Relaxed point defects in HfGe (Pnma)

Each is one defect in a periodic cell, named by the atoms that it adds and removes. Nearby atoms may have rearranged, and its site needn't be the most stable one. Unless it was free, the lattice is the bulk crystal's, which may come from another functional.

Zn in place of one Ge atom (Ge23Hf24Zn), relaxed in r2SCAN:
48
Lattice="6.9618 -3.9141 -5.3295 6.9618 -3.9141 5.3295 6.9618 -15.6564 0" pbc="T T T"
Hf 8.196 -6.834 -4.607
Ge 10.117 -12.73 -4.491
Ge 13.62 -16.701 -3.446
Hf 11.708 -14.692 -3.389
Hf 11.686 -10.765 -3.381
Ge 6.657 -4.819 -3.447
Hf 4.682 -2.934 -3.407
Hf 16.17 -20.546 -1.947
Zn 14.231 -18.59 -1.878
Hf 9.213 -12.722 -1.947
Hf 9.2 -8.805 -1.944
Ge 14.266 -14.683 -1.831
Ge 7.303 -10.768 -1.828
Ge 7.294 -6.841 -1.831
Ge 17.737 -18.597 -0.841
Ge 10.796 -14.677 -0.843
Ge 10.784 -10.757 -0.832
Ge 10.783 -6.842 -0.843
Ge 3.845 -2.931 -0.848
Hf 12.691 -16.629 -0.698
Hf 12.693 -12.712 -0.715
Hf 5.729 -8.816 -0.713
Hf 12.693 -8.8 -0.693
Hf 5.721 -4.895 -0.697
Hf 15.152 -18.584 0.7
Hf 8.23 -14.673 0.675
Hf 15.168 -14.683 0.719
Hf 8.199 -10.776 0.722
Hf 8.2 -6.837 0.714
Ge 17.061 -20.534 0.832
Ge 10.116 -16.635 0.834
Ge 10.121 -12.708 0.839
Ge 10.092 -8.808 0.832
Ge 3.144 -4.885 0.833
Ge 13.59 -16.63 1.848
Ge 13.596 -12.71 1.836
Ge 6.636 -8.808 1.837
Ge 6.627 -4.888 1.846
Hf 11.685 -14.668 1.944
Hf 11.698 -10.741 1.947
Hf 4.725 -2.933 1.947
Hf 16.173 -20.546 3.382
Hf 9.216 -12.721 3.388
Hf 9.208 -8.802 3.391
Ge 14.261 -18.589 3.485
Ge 7.304 -6.841 3.503
Ge 10.788 -10.767 4.494
Hf 12.696 -16.632 4.637

Bi in place of one Hf atom (BiGe24Hf23), relaxed in r2SCAN:
48
Lattice="6.9618 -3.9141 -5.3295 6.9618 -3.9141 5.3295 6.9618 -15.6564 0" pbc="T T T"
Hf 8.227 -6.871 -4.582
Ge 10.076 -12.722 -4.498
Ge 13.567 -16.534 -3.441
Hf 11.672 -14.626 -3.397
Hf 11.672 -10.783 -3.354
Ge 6.623 -4.966 -3.427
Hf 4.716 -2.918 -3.375
Hf 16.164 -20.584 -1.944
Hf 9.21 -12.721 -1.936
Hf 9.221 -8.819 -1.933
Ge 14.235 -18.604 -1.793
Ge 14.265 -14.643 -1.801
Ge 7.311 -10.768 -1.809
Ge 7.3 -6.89 -1.789
Ge 17.732 -18.596 -0.866
Ge 10.852 -14.665 -0.863
Ge 10.791 -10.76 -0.803
Ge 10.789 -6.849 -0.833
Ge 3.832 -2.939 -0.828
Hf 12.69 -16.635 -0.723
Hf 12.704 -12.694 -0.692
Hf 5.713 -8.83 -0.696
Hf 12.684 -8.817 -0.709
Hf 5.713 -4.915 -0.714
Bi 7.994 -14.663 0.482
Hf 15.143 -18.6 0.686
Hf 15.161 -14.667 0.739
Hf 8.223 -10.727 0.74
Hf 8.233 -6.859 0.737
Ge 17.068 -20.525 0.84
Ge 10.144 -16.661 0.83
Ge 10.141 -12.688 0.828
Ge 10.14 -8.795 0.848
Ge 3.153 -4.917 0.842
Ge 13.573 -16.614 1.795
Ge 6.635 -8.786 1.848
Ge 6.622 -4.947 1.795
Hf 11.715 -14.667 1.948
Ge 13.595 -12.715 1.861
Hf 4.729 -2.978 1.933
Hf 11.686 -10.767 1.984
Ge 14.171 -18.602 3.254
Hf 16.182 -20.54 3.391
Hf 9.191 -12.7 3.383
Hf 9.224 -8.807 3.393
Ge 7.323 -6.845 3.526
Ge 10.775 -10.784 4.518
Hf 12.67 -16.623 4.607

Bi in place of one Ge atom (BiGe23Hf24), relaxed in r2SCAN:
48
Lattice="6.9618 -3.9141 -5.3295 6.9618 -3.9141 5.3295 6.9618 -15.6564 0" pbc="T T T"
Hf 8.219 -6.868 -4.622
Ge 10.12 -12.679 -4.497
Ge 13.539 -16.553 -3.574
Ge 6.596 -4.972 -3.571
Hf 11.66 -14.639 -3.379
Hf 11.693 -10.75 -3.368
Hf 4.724 -2.944 -3.388
Hf 16.278 -20.671 -1.953
Hf 9.184 -12.695 -1.952
Hf 9.213 -8.817 -1.947
Ge 14.267 -14.662 -1.838
Ge 7.284 -10.752 -1.837
Ge 7.314 -6.861 -1.834
Bi 14.313 -18.591 -1.738
Ge 17.732 -18.584 -0.828
Ge 10.734 -14.63 -0.84
Ge 10.777 -10.769 -0.829
Hf 12.693 -8.844 -0.752
Ge 10.828 -6.902 -0.814
Ge 3.857 -2.934 -0.826
Hf 12.609 -16.514 -0.697
Hf 12.682 -12.715 -0.725
Hf 5.722 -8.804 -0.719
Hf 5.678 -4.995 -0.681
Hf 8.187 -14.67 0.706
Hf 15.16 -14.659 0.716
Hf 8.203 -10.74 0.708
Hf 8.22 -6.86 0.717
Ge 17.092 -20.567 0.833
Ge 10.098 -16.626 0.822
Ge 10.091 -12.716 0.815
Ge 10.113 -8.815 0.837
Ge 3.149 -4.892 0.842
Hf 15.256 -18.58 0.9
Ge 13.581 -16.622 1.814
Ge 13.584 -12.718 1.824
Ge 6.627 -8.795 1.83
Ge 6.644 -4.894 1.825
Hf 11.668 -14.666 1.947
Hf 4.728 -2.936 1.949
Hf 11.664 -10.784 1.956
Hf 16.177 -20.557 3.391
Hf 9.295 -12.612 3.365
Hf 9.225 -8.804 3.388
Ge 14.251 -18.594 3.529
Ge 7.321 -6.859 3.49
Ge 10.781 -10.756 4.519
Hf 12.67 -16.622 4.574

V in place of one Hf atom (Ge24Hf23V, net moment 1.2 μB), relaxed in r2SCAN:
48
Lattice="6.9618 -3.9141 -5.3295 6.9618 -3.9141 5.3295 6.9618 -15.6564 0" pbc="T T T"
Hf 8.206 -6.864 -4.612
Ge 10.119 -12.719 -4.492
Ge 13.643 -16.671 -3.528
Ge 6.671 -4.852 -3.531
Hf 11.702 -14.691 -3.389
Hf 11.688 -10.756 -3.373
Hf 4.718 -2.927 -3.378
Hf 16.173 -20.551 -1.948
Hf 9.211 -12.728 -1.944
Hf 9.208 -8.808 -1.946
Ge 14.277 -18.59 -1.846
Ge 14.271 -14.683 -1.839
Ge 7.308 -10.771 -1.827
Ge 7.299 -6.844 -1.838
Ge 17.748 -18.592 -0.835
Ge 10.796 -14.683 -0.84
Ge 10.784 -10.771 -0.824
Ge 10.782 -6.851 -0.828
Ge 3.822 -2.928 -0.824
Hf 12.694 -16.638 -0.727
Hf 12.689 -12.727 -0.715
Hf 5.73 -8.81 -0.717
Hf 12.683 -8.803 -0.723
Hf 5.733 -4.887 -0.733
Hf 15.164 -18.581 0.722
Hf 15.164 -14.679 0.716
Hf 8.207 -10.741 0.717
Hf 8.194 -6.835 0.719
Ge 17.066 -20.542 0.831
Ge 10.045 -16.584 0.818
V 8.21 -14.671 0.773
Ge 10.05 -12.761 0.822
Ge 10.106 -8.798 0.836
Ge 3.156 -4.888 0.836
Ge 13.588 -16.639 1.836
Ge 13.583 -12.72 1.833
Ge 6.627 -8.8 1.836
Ge 6.619 -4.863 1.836
Hf 11.677 -14.677 1.948
Hf 11.684 -10.757 1.937
Hf 4.715 -2.91 1.949
Hf 16.171 -20.546 3.381
Hf 9.217 -12.719 3.384
Hf 9.212 -8.803 3.385
Ge 7.305 -6.844 3.505
Ge 14.309 -18.592 3.619
Ge 10.792 -10.76 4.495
Hf 12.685 -16.637 4.611

V in place of one Ge atom (Ge23Hf24V, net moment 2.1 μB), relaxed in r2SCAN:
48
Lattice="6.9618 -3.9141 -5.3295 6.9618 -3.9141 5.3295 6.9618 -15.6564 0" pbc="T T T"
Hf 8.197 -6.847 -4.609
Ge 10.108 -12.718 -4.497
Hf 4.696 -2.93 -3.456
Ge 13.613 -16.664 -3.439
Hf 11.695 -14.662 -3.389
Hf 11.679 -10.759 -3.38
Ge 6.647 -4.856 -3.44
Hf 9.216 -8.832 -1.954
Hf 16.105 -20.512 -1.947
V 14.095 -18.588 -1.875
Hf 9.215 -12.726 -1.948
Ge 14.292 -14.619 -1.84
Ge 7.311 -10.775 -1.822
Ge 7.314 -6.901 -1.839
Ge 10.768 -6.838 -0.862
Ge 3.938 -2.924 -0.873
Ge 17.746 -18.596 -0.836
Ge 10.796 -14.668 -0.837
Ge 10.789 -10.768 -0.829
Hf 12.733 -16.561 -0.702
Hf 12.698 -12.704 -0.701
Hf 5.732 -8.827 -0.703
Hf 12.689 -8.803 -0.695
Hf 5.757 -4.961 -0.704
Hf 15.121 -18.577 0.654
Hf 8.201 -14.679 0.724
Hf 15.18 -14.659 0.721
Hf 8.205 -10.766 0.717
Hf 8.221 -6.854 0.714
Ge 17.057 -20.521 0.823
Ge 10.11 -16.646 0.831
Ge 10.104 -12.72 0.846
Ge 10.104 -8.826 0.831
Ge 3.16 -4.868 0.823
Ge 13.598 -12.722 1.846
Ge 6.641 -8.795 1.845
Ge 13.601 -16.624 1.863
Ge 6.643 -4.894 1.86
Hf 11.688 -14.675 1.952
Hf 11.694 -10.774 1.954
Hf 4.735 -2.929 1.952
Hf 16.191 -20.549 3.383
Hf 9.143 -12.762 3.391
Hf 9.233 -8.767 3.388
Ge 14.262 -18.595 3.511
Ge 7.319 -6.834 3.515
Ge 10.765 -10.783 4.487
Hf 12.695 -16.633 4.637
